Relaxed structures: AuIn

Films of AuIn with (10-10) faces were cut to different thicknesses. Each has the bulk's composition, and bare surfaces. The in-plane lattice was held at the bulk's, and all atoms relaxed.

AuIn (P63/mmc), relaxed in PBEsol:
{"group": "P6_3/mmc", "cell": {"a": 4.293, "c": 5.486}, "sites": [["Au", "2a", 0, 0, 0], ["In", "2c", "1/3", "2/3", 0.25]]}

The (10-10) surface of AuIn (P63/mmc), 3.7 Å film, relaxed in r2SCAN:
4
Lattice="4.2821 0 0 0 5.6354 0 0 0 15.4789" pbc="T T F"
In 0 1.409 6.674
Au 2.141 0 7.739
Au 2.141 2.818 7.739
In 0 4.227 8.805

The (10-10) surface of AuIn (P63/mmc), 3.7 Å film, relaxed in PBEsol:
4
Lattice="4.2928 0 0 0 5.4861 0 0 0 15.4789" pbc="T T F"
In 0 1.372 6.687
Au 2.146 0 7.739
Au 2.146 2.743 7.739
In 0 4.115 8.792

The (10-10) surface of AuIn (P63/mmc), 7.4 Å film, relaxed in r2SCAN:
8
Lattice="4.2821 0 0 0 5.6354 0 0 0 19.1972" pbc="T T F"
In 0 1.409 6.742
Au 2.141 2.834 7.816
Au 2.141 5.619 7.816
In 0 4.227 8.924
In 2.141 1.409 10.273
Au 0 0.016 11.381
Au 0 2.802 11.381
In 2.141 4.227 12.455

The (10-10) surface of AuIn (P63/mmc), 7.4 Å film, relaxed in PBEsol:
8
Lattice="4.2928 0 0 0 5.4861 0 0 0 19.1972" pbc="T T F"
In 0 1.372 6.758
Au 2.146 2.759 7.799
Au 2.146 5.47 7.799
In 0 4.115 8.936
In 2.146 1.372 10.262
Au 0 0.016 11.398
Au 0 2.727 11.398
In 2.146 4.115 12.439

The (10-10) surface of AuIn (P63/mmc), 11.2 Å film, relaxed in r2SCAN:
12
Lattice="4.2821 0 0 0 5.6354 0 0 0 22.9156" pbc="T T F"
In 0 1.409 6.662
Au 2.141 2.842 7.752
Au 2.141 5.611 7.752
In 0 4.227 8.969
In 2.141 1.409 10.2
Au 0 0 11.458
Au 0 2.818 11.458
In 2.141 4.227 12.715
In 0 1.409 13.946
Au 2.141 0.025 15.163
Au 2.141 2.793 15.163
In 0 4.227 16.254

The (10-10) surface of AuIn (P63/mmc), 11.2 Å film, relaxed in PBEsol:
12
Lattice="4.2928 0 0 0 5.4861 0 0 0 22.9156" pbc="T T F"
In 0 1.372 6.685
Au 2.146 2.764 7.748
Au 2.146 5.465 7.748
In 0 4.115 8.978
In 2.146 1.372 10.204
Au 0 0 11.458
Au 0 2.743 11.458
In 2.146 4.115 12.712
In 0 1.372 13.937
Au 2.146 0.021 15.168
Au 2.146 2.722 15.168
In 0 4.115 16.231

The (10-10) surface of AuIn (P63/mmc), 14.9 Å film, relaxed in r2SCAN:
16
Lattice="4.2821 0 0 0 5.6354 0 0 0 26.6339" pbc="T T F"
In 0 1.409 6.795
Au 2.141 2.843 7.809
Au 2.141 5.61 7.809
In 0 4.227 8.977
In 2.141 1.409 10.275
Au 0 2.827 11.455
Au 0 5.626 11.455
In 2.141 4.227 12.718
In 0 1.409 13.916
Au 2.141 0.01 15.179
Au 2.141 2.808 15.179
In 0 4.227 16.358
In 2.141 1.409 17.656
Au 0 0.025 18.825
Au 0 2.792 18.825
In 2.141 4.227 19.839

The (10-10) surface of AuIn (P63/mmc), 14.9 Å film, relaxed in PBEsol:
16
Lattice="4.2928 0 0 0 5.4861 0 0 0 26.6339" pbc="T T F"
In 0 1.372 6.809
Au 2.146 2.766 7.8
Au 2.146 5.463 7.8
In 0 4.115 8.985
In 2.146 1.372 10.264
Au 0 2.749 11.459
Au 0 5.48 11.459
In 2.146 4.115 12.713
In 0 1.372 13.921
Au 2.146 0.006 15.175
Au 2.146 2.737 15.175
In 0 4.115 16.37
In 2.146 1.372 17.649
Au 0 0.023 18.834
Au 0 2.72 18.834
In 2.146 4.115 19.825
